Relaxed structures: Fm-3m Li3Sb(110) on Pm-3m BaSnO3(110)

3 cells of Li3Sb(110) on 4 of BaSnO3(110), with [1-1-2] along [001]; the film is strained by +3.2% and +3.2% in the plane and −0.4% along its normal. The learned potential PET-MAD placed the film on the substrate, for up to three pairs of terminations. DFT then relaxed up to 6 Å on each side of the interface, with the rest of the substrate held and the rest of the film rigid, and the same atoms of each slab alone.

The interface (28 Ba, 90 Li, 84 O, 30 Sb and 28 Sn atoms), relaxed in r2SCAN+rVV10:
260
Lattice="8.2465 0 0 0 11.6624 0 0 0 56" pbc="T T F"
O 2.063 4.471 6.859
O 6.186 4.471 6.859
O 2.063 10.302 6.859
O 6.186 10.302 6.859
Ba 0.001 5.684 7.867
Ba 4.124 5.684 7.867
Ba 0.001 11.515 7.867
Ba 4.124 11.515 7.867
O 0.001 2.621 8.011
O 4.124 2.621 8.011
O 0.001 8.452 8.011
O 4.124 8.452 8.011
Sn 2.063 2.974 8.108
Sn 6.186 2.974 8.108
Sn 2.063 8.805 8.108
Sn 6.186 8.805 8.108
O 2.062 1.304 9.307
O 6.185 1.304 9.307
O 2.062 7.136 9.307
O 6.185 7.136 9.307
O 2.058 4.23 9.679
O 6.181 4.23 9.679
O 2.058 10.061 9.679
O 6.181 10.061 9.679
O -0.001 0.017 10.938
O 4.123 0.017 10.938
O -0.001 5.848 10.938
Sn 2.061 5.826 10.942
O 4.123 5.848 10.938
Sn 6.184 5.826 10.942
Sn 2.061 11.657 10.942
Sn 6.184 11.657 10.942
Ba 4.121 2.889 10.989
Ba 8.244 2.889 10.989
Ba 4.121 8.72 10.989
Ba 8.244 8.72 10.989
O 2.062 1.458 12.411
O 6.185 1.458 12.411
O 2.062 4.373 12.411
O 6.185 4.373 12.411
O 2.062 7.289 12.411
O 6.185 7.289 12.411
O 2.062 10.205 12.411
O 6.185 10.205 12.411
Ba 0 0 13.869
Ba 4.123 0 13.869
O 0 2.916 13.869
Sn 2.062 2.916 13.869
O 4.123 2.916 13.869
Sn 6.185 2.916 13.869
Ba 0 5.831 13.869
Ba 4.123 5.831 13.869
O 0 8.747 13.869
Sn 2.062 8.747 13.869
O 4.123 8.747 13.869
Sn 6.185 8.747 13.869
O 2.062 1.458 15.327
O 6.185 1.458 15.327
O 2.062 4.373 15.327
O 6.185 4.373 15.327
O 2.062 7.289 15.327
O 6.185 7.289 15.327
O 2.062 10.205 15.327
O 6.185 10.205 15.327
O 0 0 16.785
Sn 2.062 0 16.785
O 4.123 0 16.785
Sn 6.185 0 16.785
Ba 0 2.916 16.785
Ba 4.123 2.916 16.785
O 0 5.831 16.785
Sn 2.062 5.831 16.785
O 4.123 5.831 16.785
Sn 6.185 5.831 16.785
Ba 0 8.747 16.785
Ba 4.123 8.747 16.785
O 2.062 1.458 18.242
O 6.185 1.458 18.242
O 2.062 4.373 18.242
O 6.185 4.373 18.242
O 2.062 7.289 18.242
O 6.185 7.289 18.242
O 2.062 10.205 18.242
O 6.185 10.205 18.242
Ba 0 0 19.7
Ba 4.123 0 19.7
O 0 2.916 19.7
Sn 2.062 2.916 19.7
O 4.123 2.916 19.7
Sn 6.185 2.916 19.7
Ba 0 5.831 19.7
Ba 4.123 5.831 19.7
O 0 8.747 19.7
Sn 2.062 8.747 19.7
O 4.123 8.747 19.7
Sn 6.185 8.747 19.7
O 2.062 1.458 21.158
O 6.185 1.458 21.158
O 2.062 4.373 21.158
O 6.185 4.373 21.158
O 2.062 7.289 21.158
O 6.185 7.289 21.158
O 2.062 10.205 21.158
O 6.185 10.205 21.158
Sn 2.063 0.011 22.599
O 8.238 0.038 22.63
Ba 0.027 2.911 22.582
Ba 4.099 2.916 22.585
Sn 2.067 5.823 22.609
O 4.113 5.858 22.643
Sn 6.178 5.853 22.625
Ba 8.216 8.749 22.616
Ba 4.159 8.753 22.602
O 4.129 11.653 22.624
Sn 6.181 11.65 22.589
O 0.01 5.787 22.68
O 6.119 1.407 24.14
O 2.105 1.474 24.109
O 2.163 4.379 24.14
O 6.224 10.18 24.056
O 2.023 10.257 24.112
O 6.098 4.441 24.223
O 2.009 7.231 24.186
O 6.205 7.271 24.165
O 8.219 2.916 25.4
Ba 8.238 5.819 25.427
Ba 4.147 11.62 25.401
Ba 8.21 11.64 25.378
Sn 6.18 2.875 25.517
Ba 4.093 5.887 25.455
Sn 2.097 8.744 25.546
O 4.113 8.817 25.485
Sn 2.066 2.931 25.634
O 0.035 8.834 25.729
Sn 6.165 8.875 25.729
O 4.145 2.836 25.788
O 6.156 10.624 26.926
O 1.578 4.353 27.068
O 6.465 2.146 27.398
Li 0.027 2.951 27.364
O 2.054 7.798 27.42
Li 0.283 8.364 27.533
Li 4.543 2.364 27.678
Li 6.78 0.413 28.073
Sb 2.001 0.819 28.145
Li 1.648 5.941 28.176
Sb 6.33 7.298 28.405
Li 3.589 7.522 28.533
Li 2.261 9.604 28.478
Li 5.353 10.124 28.509
Li 2.058 3.597 28.72
Sb 4.679 4.99 28.72
Li 6.602 2.91 29.262
Sb 6.031 0.477 30.791
Li 0.613 1.685 30.755
Sb 0.488 4.511 30.811
Li 0.293 7.326 30.804
Li 3.278 11.507 30.752
Li 4.236 2.927 30.87
Li 6.092 5.439 30.941
Li 3.085 5.716 30.905
Sb 2.917 8.616 30.909
Li 5.741 9.065 30.918
Li 0.414 10.446 31.099
Sb 1.784 0.64 33.161
Li 4.538 1.609 33.161
Li 7.283 2.585 33.161
Li 1.779 3.558 33.161
Sb 4.533 4.528 33.161
Li 7.287 5.496 33.161
Li 1.785 6.472 33.161
Li 4.528 7.446 33.161
Sb 7.282 8.415 33.161
Li 1.789 9.384 33.161
Li 4.534 10.36 33.161
Li 7.277 11.333 33.161
Sb 5.907 0.64 35.459
Li 0.415 1.609 35.459
Li 3.159 2.585 35.46
Li 5.902 3.558 35.46
Sb 0.41 4.528 35.459
Li 3.164 5.496 35.459
Li 5.908 6.472 35.46
Li 0.405 7.446 35.46
Sb 3.159 8.415 35.459
Li 5.913 9.384 35.459
Li 0.411 10.36 35.46
Li 3.154 11.333 35.46
Sb 1.784 0.64 37.758
Li 4.538 1.609 37.758
Li 7.283 2.585 37.759
Li 1.779 3.558 37.759
Sb 4.533 4.528 37.758
Li 7.287 5.496 37.758
Li 1.785 6.472 37.759
Li 4.528 7.446 37.759
Sb 7.282 8.415 37.758
Li 1.789 9.384 37.758
Li 4.534 10.36 37.759
Li 7.277 11.333 37.759
Sb 5.907 0.64 40.056
Li 0.415 1.609 40.056
Li 3.159 2.585 40.057
Li 5.902 3.558 40.057
Sb 0.41 4.528 40.056
Li 3.164 5.496 40.056
Li 5.908 6.472 40.057
Li 0.405 7.446 40.057
Sb 3.159 8.415 40.056
Li 5.913 9.384 40.056
Li 0.411 10.36 40.057
Li 3.154 11.333 40.057
Sb 1.784 0.64 42.355
Li 4.538 1.609 42.355
Li 7.283 2.585 42.356
Li 1.779 3.558 42.356
Sb 4.533 4.528 42.355
Li 7.287 5.496 42.355
Li 1.785 6.472 42.356
Li 4.528 7.446 42.356
Sb 7.282 8.415 42.355
Li 1.789 9.384 42.355
Li 4.534 10.36 42.356
Li 7.277 11.333 42.356
Sb 5.907 0.64 44.654
Li 0.415 1.609 44.653
Li 3.159 2.585 44.654
Li 5.902 3.558 44.654
Sb 0.41 4.528 44.654
Li 3.164 5.496 44.653
Li 5.908 6.472 44.654
Li 0.405 7.446 44.654
Sb 3.159 8.415 44.654
Li 5.913 9.384 44.653
Li 0.411 10.36 44.654
Li 3.154 11.333 44.654
Li 4.594 1.561 46.917
Li 7.274 2.579 46.92
Li 1.714 3.595 46.917
Li 7.343 5.448 46.917
Li 1.776 6.467 46.92
Li 4.463 7.482 46.917
Li 1.845 9.336 46.917
Li 4.525 10.354 46.92
Li 7.212 11.37 46.917
Sb 1.78 0.635 47.059
Sb 4.529 4.523 47.059
Sb 7.278 8.41 47.059
Li 3.156 2.578 48.914
Li 5.905 6.465 48.914
Li 0.407 10.353 48.914
Sb 5.902 0.634 49.197
Sb 0.404 4.522 49.197
Sb 3.153 8.409 49.197
Li 0.195 1.754 49.267
Li 6.114 3.403 49.265
Li 2.944 5.642 49.267
Li 0.616 7.291 49.265
Li 5.692 9.529 49.267
Li 3.365 11.178 49.265

The strained slab of Fm-3m Li3Sb(110) alone (90 Li and 30 Sb atoms), relaxed in r2SCAN+rVV10:
120
Lattice="8.2465 0 0 0 11.6624 0 0 0 34.56" pbc="T T F"
Li 4.274 1.772 6.899
Li 1.948 3.415 6.904
Li 7.022 5.659 6.899
Li 4.696 7.303 6.904
Li 1.525 9.547 6.899
Li 7.445 11.19 6.904
Sb 1.736 0.65 7.006
Sb 4.485 4.537 7.006
Sb 7.234 8.425 7.006
Li 7.235 2.593 7.261
Li 1.737 6.48 7.261
Li 4.486 10.368 7.261
Sb 5.861 0.652 9.131
Sb 0.363 4.539 9.131
Sb 3.112 8.427 9.131
Li 3.118 2.595 9.23
Li 5.867 6.482 9.23
Li 0.369 10.37 9.23
Li 0.435 1.574 9.271
Li 5.792 3.618 9.27
Li 3.184 5.461 9.271
Li 0.294 7.505 9.27
Li 5.933 9.349 9.271
Li 3.043 11.393 9.27
Sb 1.74 0.652 11.535
Li 4.494 1.621 11.534
Li 7.238 2.597 11.535
Li 1.735 3.57 11.535
Sb 4.489 4.54 11.535
Li 7.243 5.508 11.534
Li 1.741 6.484 11.535
Li 4.484 7.458 11.535
Sb 7.237 8.427 11.535
Li 1.745 9.396 11.534
Li 4.49 10.372 11.535
Li 7.232 11.345 11.535
Sb 5.863 0.652 13.833
Li 0.371 1.621 13.833
Li 3.115 2.597 13.834
Li 5.858 3.57 13.834
Sb 0.365 4.54 13.833
Li 3.119 5.508 13.833
Li 5.864 6.484 13.834
Li 0.36 7.458 13.834
Sb 3.114 8.427 13.833
Li 5.868 9.396 13.833
Li 0.366 10.372 13.834
Li 3.109 11.345 13.834
Sb 1.74 0.652 16.132
Li 4.494 1.621 16.131
Li 7.238 2.597 16.132
Li 1.735 3.57 16.132
Sb 4.489 4.54 16.132
Li 7.243 5.508 16.131
Li 1.741 6.484 16.132
Li 4.484 7.458 16.132
Sb 7.237 8.427 16.132
Li 1.745 9.396 16.131
Li 4.49 10.372 16.132
Li 7.232 11.345 16.132
Sb 5.863 0.652 18.43
Li 0.371 1.621 18.43
Li 3.115 2.597 18.431
Li 5.858 3.57 18.431
Sb 0.365 4.54 18.43
Li 3.119 5.508 18.43
Li 5.864 6.484 18.431
Li 0.36 7.458 18.431
Sb 3.114 8.427 18.43
Li 5.868 9.396 18.43
Li 0.366 10.372 18.431
Li 3.109 11.345 18.431
Sb 1.74 0.652 20.729
Li 4.494 1.621 20.728
Li 7.238 2.597 20.729
Li 1.735 3.57 20.729
Sb 4.489 4.54 20.729
Li 7.243 5.508 20.728
Li 1.741 6.484 20.729
Li 4.484 7.458 20.729
Sb 7.237 8.427 20.729
Li 1.745 9.396 20.728
Li 4.49 10.372 20.729
Li 7.232 11.345 20.729
Sb 5.863 0.652 23.027
Li 0.371 1.621 23.027
Li 3.115 2.597 23.028
Li 5.858 3.57 23.028
Sb 0.365 4.54 23.027
Li 3.119 5.508 23.027
Li 5.864 6.484 23.028
Li 0.36 7.458 23.028
Sb 3.114 8.427 23.027
Li 5.868 9.396 23.027
Li 0.366 10.372 23.028
Li 3.109 11.345 23.028
Li 4.55 1.573 25.29
Li 7.229 2.591 25.294
Li 1.67 3.607 25.291
Li 7.298 5.46 25.29
Li 1.732 6.479 25.294
Li 4.418 7.495 25.291
Li 1.801 9.348 25.29
Li 4.48 10.366 25.294
Li 7.167 11.382 25.291
Sb 1.736 0.647 25.433
Sb 4.485 4.535 25.433
Sb 7.234 8.422 25.433
Li 3.112 2.59 27.288
Li 5.861 6.477 27.288
Li 0.363 10.365 27.288
Sb 5.857 0.646 27.571
Li 0.15 1.766 27.64
Li 6.069 3.415 27.639
Sb 0.36 4.534 27.571
Li 2.899 5.654 27.64
Li 0.572 7.303 27.639
Sb 3.108 8.421 27.571
Li 5.648 9.541 27.64
Li 3.321 11.19 27.639
